Relaxed surfaces of Mo2SeS3 (P3m1)

Miller indices refer to the conventional cell with roughly a = 3.2 Å, c = 13.1 Å. A slab's termination, or an adsorbate's site, needn't be the most stable one. Unless it was free, the lattice is the bulk crystal's, which may come from another functional.

A (0001) slab (2 Mo, 3 S and 1 Se atoms), relaxed in r2SCAN+rVV10 with the first 2 atoms held:
6
Lattice="3.2048 0 0 -1.6024 2.7755 0 0 0 23.9994" pbc="T T F"
S 0 1.85 10.382
S 0 0 13.473
S 0 1.85 7.291
Mo 0 0 8.836
Mo 0 1.85 15.007
Se 0 0 16.708

A (11-20) slab (16 Mo, 24 S and 8 Se atoms), relaxed in r2SCAN+rVV10:
48
Lattice="5.5509 0 0 0 12.5947 0 0 0 25.7969" pbc="T T F"
Se 5.529 7.744 6.99
S 0.003 4.552 7.245
S 1.847 1.563 7.279
S 1.842 11.059 7.28
Mo 1.684 6.04 7.48
Mo 0.192 0.017 7.554
Mo 2.864 0.016 8.849
Mo 4.532 6.154 8.75
Se 2.759 7.9 8.768
S 4.631 11.03 8.947
S 4.631 1.599 8.952
S 2.787 4.576 8.959
Se 5.514 7.863 10.372
Mo 5.543 0.017 10.521
S 1.881 1.533 10.486
S 5.523 4.731 10.472
Mo 1.872 6.211 10.464
S 1.882 11.097 10.484
Mo 2.808 0.018 12.109
S 4.648 1.573 12.117
S 2.757 4.713 12.118
Mo 4.597 6.246 12.094
Se 2.744 7.944 12.079
S 4.648 11.059 12.117
Mo 0.032 0.018 13.688
S 1.873 1.573 13.68
S 5.533 4.713 13.678
Mo 1.822 6.246 13.703
Se 5.519 7.944 13.718
S 1.873 11.059 13.68
Mo 2.768 0.017 15.276
S 4.657 1.533 15.311
S 2.748 4.731 15.325
Mo 4.648 6.211 15.333
S 4.657 11.097 15.313
Se 2.738 7.863 15.425
S 1.855 1.599 16.845
S 0.012 4.576 16.838
Mo 0.088 0.016 16.948
S 1.855 11.03 16.85
Mo 1.756 6.154 17.047
Se 5.535 7.9 17.028
Mo 2.967 0.017 18.243
Mo 4.46 6.04 18.317
S 4.622 1.563 18.517
S 4.618 11.059 18.517
S 2.779 4.552 18.552
Se 2.753 7.744 18.807

A (0001) slab (2 Mo, 3 S and 1 Se atoms), relaxed in r2SCAN+rVV10 with the first 2 atoms held:
6
Lattice="3.2048 0 0 -1.6024 2.7755 0 0 0 24.0834" pbc="T T F"
Se 0 0 10.526
S 0 1.85 13.702
S 0 0 7.291
Mo 0 1.85 8.825
Mo 0 0 15.248
S 0 1.85 16.793

A (10-15) slab (12 Mo, 18 S and 6 Se atoms), relaxed in r2SCAN+rVV10 with the first 12 atoms held:
36
Lattice="3.2048 0 0 1.6024 18.7405 0 0 0 24.6639" pbc="T T F"
S 1.602 6.745 11.021
Mo 3.205 18.096 11.138
S 3.205 15.696 11.247
S 3.205 10.878 11.445
Mo 3.205 8.468 11.543
Se 3.205 1.185 11.778
S 3.205 4.69 12.886
Mo 1.602 16.041 13.003
S 1.602 13.641 13.112
S 1.602 8.823 13.31
Mo 1.602 6.413 13.408
Se 3.205 17.871 13.643
S 3.205 14.132 6.544
Se 3.205 4.995 6.741
S 1.602 10.849 7.251
S 1.602 1.021 7.461
Mo 1.602 3.328 7.49
Mo 3.205 12.515 7.898
S 3.205 8.77 9.157
Mo 3.205 1.412 9.251
S 1.602 17.753 9.379
S 1.602 12.956 9.618
Mo 1.602 10.482 9.699
Se 1.602 3.357 9.857
S 1.602 2.617 14.676
S 3.205 11.47 14.813
Mo 3.205 13.938 14.866
S 3.205 6.789 15.176
Mo 3.205 4.393 15.266
Se 1.602 15.753 15.537
Mo 1.602 11.737 16.554
Mo 1.602 2.399 16.915
S 1.602 4.711 17.08
S 3.205 0.805 17.422
Se 3.205 13.455 17.435
S 1.602 9.99 17.739

A (01-13) slab (20 Mo, 30 S and 10 Se atoms), relaxed in r2SCAN+rVV10 with the first 22 atoms held:
60
Lattice="6.4097 0 0 -1.6024 15.0982 0 0 0 26.1563" pbc="T T F"
S 1.602 12.794 11.921
S 4.807 12.794 11.921
Mo 0 7.193 12.296
Mo 3.205 7.193 12.296
S 1.602 5.404 12.369
S 4.807 5.404 12.369
S 1.602 1.805 12.531
S 4.807 1.805 12.531
Mo 0 0.005 12.612
Mo 3.205 0.005 12.612
Se 0 9.635 12.9
Se 3.205 9.635 12.9
S 0 14.324 14.236
S 3.205 14.324 14.236
Mo 1.602 8.724 14.611
Mo 4.807 8.724 14.611
S 0 6.935 14.685
S 3.205 6.935 14.685
S 0 3.336 14.846
S 3.205 3.336 14.846
Mo 1.602 1.536 14.927
Mo 4.807 1.536 14.927
S 1.602 3.826 6.363
S 0.001 11.002 6.536
S 4.807 2.341 7.386
S 3.205 13.705 7.835
Mo -0.091 3.97 7.927
Mo 3.295 3.969 7.927
S 0 13.985 7.953
Se -0.038 6.391 8.132
Se 3.243 6.391 8.132
Mo 1.392 12.089 8.074
Mo 5.017 12.089 8.074
S 3.205 11.24 9.471
S 0 11.261 9.772
Mo 1.602 5.596 9.958
Mo 4.807 5.582 9.988
S -0.025 0.274 10.225
S 3.23 0.274 10.225
S 0.024 3.776 10.189
S 3.181 3.776 10.189
Mo 0 13.596 10.321
Mo 3.205 13.561 10.295
Se 4.808 8.049 10.543
Se 1.602 8.051 10.539
Se 1.603 11.208 15.279
Se 4.807 11.146 15.438
S 0.011 0.77 16.564
S 3.193 0.768 16.562
S 4.807 4.829 17.046
S 1.603 8.311 17.012
S 4.808 8.46 17.021
Mo 0.169 10.183 17.033
Mo 3.037 10.183 17.034
Mo -0.059 3.069 17.198
Mo 3.262 3.066 17.198
S 1.602 4.169 18.342
Se 1.603 11.403 18.615
Se 4.808 10.966 18.671
S 4.806 2.262 18.771
